Relaxed point defects in LaRbV2O7 (Amm2)

Each is one defect in a periodic cell, named by the atoms that it adds and removes. Nearby atoms may have rearranged, and its site needn't be the most stable one. Unless it was free, the lattice is the bulk crystal's, which may come from another functional.

One interstitial H atom (HLa8O56Rb8V16, charge +1), loosely relaxed in r2SCAN:
89
Lattice="0 0 -10.5324 -10.6596 0 0 0 10.5142 -5.2662" pbc="T T T"
V -2.276 10.506 -15.634
O -1.855 9.183 -14.48
O -8.744 9.348 -14.355
O -10.649 7.794 -13.231
Rb -5.303 5.3 -13.123
La -0.046 5.26 -13.095
La -0.029 10.503 -13.089
V -8.448 7.865 -12.966
O -6.805 7.935 -13.021
V -2.258 7.907 -12.993
O -3.892 8.011 -13.035
O -8.765 6.466 -11.937
O -1.83 3.936 -11.843
O -1.928 6.571 -11.844
O -1.786 9.208 -11.836
O -8.911 3.862 -11.732
O -8.889 9.118 -11.743
O -6.799 5.09 -10.551
La -0.061 2.602 -10.455
O -3.889 5.199 -10.536
O -0.056 5.366 -10.46
O -6.795 10.392 -10.517
O -3.892 10.447 -10.544
O -10.56 0.156 -10.411
Rb -5.089 2.584 -10.415
V -8.434 5.164 -10.44
V -2.254 5.272 -10.352
Rb -5.333 7.833 -10.416
La -0.033 7.865 -10.447
V -8.43 10.499 -10.36
H -7.92 2.155 -10.056
O -8.481 1.597 -9.497
O -8.644 6.724 -9.353
O -2.019 1.315 -9.208
O -1.903 3.906 -9.202
O -2.035 6.573 -9.185
O -1.877 9.184 -9.214
O -8.802 4.106 -9.093
O -8.785 9.327 -9.087
O -10.561 2.485 -8.008
O -0.004 7.777 -7.979
Rb -5.529 0.057 -7.873
V -8.432 7.743 -7.858
O -6.818 2.794 -7.801
Rb -5.354 5.305 -7.842
La -0.045 5.262 -7.84
O -6.802 7.946 -7.777
V -2.274 2.628 -7.725
V -8.463 2.656 -7.668
O -3.908 2.69 -7.715
V -2.236 7.909 -7.719
O -3.873 8.006 -7.749
O -8.686 1.187 -6.737
O -8.746 6.455 -6.691
O -1.885 1.299 -6.59
O -1.772 3.929 -6.592
O -1.919 6.569 -6.578
O -1.759 9.218 -6.555
O -8.909 3.873 -6.451
O -8.928 9.095 -6.496
O -6.815 10.384 -5.366
O -3.88 5.156 -5.293
V -8.463 10.309 -5.256
O -10.628 0.118 -5.195
La -0.04 2.619 -5.163
O -6.804 5.165 -5.227
O -0.038 5.376 -5.196
La -0.045 7.838 -5.173
O -3.904 10.402 -5.229
V -2.262 0 -5.112
Rb -5.399 2.577 -5.149
V -8.438 5.279 -5.069
V -2.251 5.258 -5.095
Rb -5.359 7.815 -5.146
O -8.626 1.486 -4.098
O -8.669 6.723 -4.064
O -1.991 1.306 -3.946
O -1.885 3.919 -3.945
O -2.04 6.572 -3.928
O -8.824 4.062 -3.826
O -0.022 2.527 -2.69
Rb -5.368 0.036 -2.601
La -0.035 -0.001 -2.585
V -8.427 2.586 -2.516
V -2.238 2.63 -2.469
O -3.88 2.674 -2.542
O -6.793 2.754 -2.468
O -8.723 1.205 -1.487
O -1.92 1.286 -1.3

One interstitial H atom (HLa8O56Rb8V16, charge -1), loosely relaxed in r2SCAN:
89
Lattice="0 0 -10.5324 -10.6596 0 0 0 10.5142 -5.2662" pbc="T T T"
V -2.234 10.502 -15.633
O -1.858 9.179 -14.486
O -8.764 9.282 -14.408
O -0.021 7.802 -13.209
La -10.628 5.255 -13.099
Rb -5.325 5.28 -13.133
V -8.426 7.885 -13.089
O -6.779 7.919 -13.071
O -3.877 8.005 -13.052
La -10.644 10.506 -13.103
V -2.231 7.898 -12.984
O -1.927 6.565 -11.855
O -1.819 3.926 -11.845
O -8.764 6.512 -11.842
O -8.876 9.16 -11.784
O -1.779 9.208 -11.843
O -8.889 3.866 -11.743
O -3.865 5.196 -10.562
La -0.011 2.602 -10.464
O -6.779 5.135 -10.521
V -8.421 5.22 -10.497
O -0.083 5.344 -10.484
La -10.631 7.863 -10.48
O -6.786 10.438 -10.524
O -3.873 10.439 -10.542
V -8.435 10.483 -10.469
O -10.606 0.127 -10.39
Rb -5.072 2.586 -10.438
Rb -5.312 7.845 -10.448
V -2.233 10.503 -10.37
V -2.219 5.266 -10.346
H -7.996 2.127 -10.004
O -8.43 1.513 -9.39
O -2.027 1.319 -9.226
O -1.884 3.913 -9.211
O -8.719 6.581 -9.232
O -2.019 6.57 -9.194
O -8.79 9.219 -9.155
O -1.857 9.181 -9.225
O -8.841 4 -9.113
O -10.627 2.474 -7.991
O -0.038 7.778 -7.977
Rb -5.513 0.059 -7.894
La -10.636 5.276 -7.853
Rb -5.292 5.321 -7.861
V -8.433 7.816 -7.891
O -6.789 7.906 -7.818
O -3.843 8.016 -7.78
V -2.211 2.627 -7.716
V -8.427 2.726 -7.718
O -3.86 2.701 -7.748
O -6.778 2.829 -7.744
V -2.194 7.905 -7.71
O -8.721 1.265 -6.668
O -1.89 1.289 -6.594
O -1.74 3.93 -6.59
O -8.786 6.518 -6.58
O -1.91 6.567 -6.581
O -1.726 9.213 -6.563
O -8.907 3.921 -6.461
O -8.918 9.111 -6.542
O -6.782 10.34 -5.383
O -3.844 5.152 -5.306
V -8.434 10.366 -5.338
O -3.871 10.402 -5.278
O -10.651 0.088 -5.207
La -10.644 2.608 -5.185
Rb -5.324 2.596 -5.168
O -6.79 5.212 -5.242
V -8.433 5.306 -5.175
O -0.054 5.36 -5.178
Rb -5.276 7.818 -5.18
La -10.646 7.85 -5.175
V -2.205 5.253 -5.08
O -1.965 1.306 -3.962
O -8.702 1.368 -3.99
O -1.868 3.918 -3.946
O -8.719 6.635 -3.939
O -2.026 6.577 -3.933
O -8.814 3.989 -3.849
O -0.044 2.539 -2.682
La -10.629 0.013 -2.614
Rb -5.362 0.028 -2.627
V -8.424 2.621 -2.602
O -3.854 2.663 -2.562
V -2.2 2.624 -2.461
O -6.781 2.694 -2.531
O -8.767 1.223 -1.376
O -1.897 1.277 -1.317

One interstitial H atom (HLa8O56Rb8V16, atomic moments summing to 1 μB), relaxed in r2SCAN:
89
Lattice="0 0 -10.5324 -10.6596 0 0 0 10.5142 -5.2662" pbc="T T T"
V -2.276 10.495 -15.724
O -1.838 9.197 -14.45
O -8.747 9.362 -14.322
O -10.637 7.798 -13.206
Rb -5.324 5.299 -13.128
La -0.069 5.259 -13.09
V -2.26 7.887 -13.095
O -3.894 7.995 -13.08
La -0.054 10.5 -13.083
O -6.806 7.932 -13.029
V -8.456 7.863 -12.95
O -8.753 6.433 -11.965
O -1.847 3.951 -11.813
O -1.924 6.596 -11.791
O -1.799 9.214 -11.805
O -8.905 3.838 -11.702
O -8.877 9.085 -11.712
Rb -5.051 2.589 -10.461
La -0.087 2.609 -10.46
O -6.801 5.094 -10.546
O -3.893 5.224 -10.508
V -2.25 5.264 -10.458
O -0.027 5.366 -10.451
O -6.804 10.385 -10.513
O -3.892 10.466 -10.529
V -2.257 10.509 -10.469
O -10.535 0.162 -10.414
V -8.442 5.171 -10.422
Rb -5.351 7.845 -10.441
La -0.054 7.861 -10.449
H -7.855 2.122 -9.996
O -8.52 1.62 -9.512
O -8.633 6.757 -9.382
O -1.997 1.301 -9.152
O -1.891 3.917 -9.168
O -1.857 9.195 -9.182
O -8.798 4.139 -9.062
O -1.99 6.566 -9.142
O -8.789 9.359 -9.048
O -10.545 2.492 -7.988
Rb -5.57 0.055 -7.878
V -8.442 7.733 -7.855
O -10.632 7.783 -7.943
V -2.281 2.616 -7.817
O -3.913 2.677 -7.752
O -6.832 2.776 -7.848
Rb -5.398 5.29 -7.847
La -0.073 5.252 -7.838
V -2.248 7.884 -7.83
O -6.807 7.964 -7.786
O -3.883 7.988 -7.784
La -0.063 10.509 -7.842
V -8.482 2.639 -7.658
O -8.667 1.157 -6.753
O -8.713 6.419 -6.726
O -1.776 3.935 -6.556
O -1.877 1.328 -6.527
O -1.914 6.585 -6.524
O -8.908 9.066 -6.456
O -1.766 9.221 -6.526
O -8.89 3.837 -6.42
O -3.886 5.157 -5.279
O -6.831 10.433 -5.328
O -10.591 0.118 -5.2
Rb -5.451 2.574 -5.174
La -0.055 2.617 -5.161
O -6.807 5.164 -5.227
V -2.251 5.25 -5.199
O -10.648 5.374 -5.197
Rb -5.404 7.827 -5.171
La -0.07 7.832 -5.178
V -8.486 10.306 -5.237
O -3.908 10.397 -5.244
V -8.446 -0.001 -5.066
V -8.448 5.281 -5.052
O -8.61 1.516 -4.115
O -8.661 6.747 -4.089
O -1.948 1.29 -3.894
O -1.861 3.93 -3.917
O -1.999 6.555 -3.886
O -8.816 4.087 -3.792
O 0 2.539 -2.66
Rb -5.415 0.033 -2.598
V -2.242 2.621 -2.576
O -3.883 2.663 -2.591
V -8.433 2.59 -2.489
O -6.793 2.766 -2.463
O -8.705 1.175 -1.517
O -1.922 1.315 -1.242
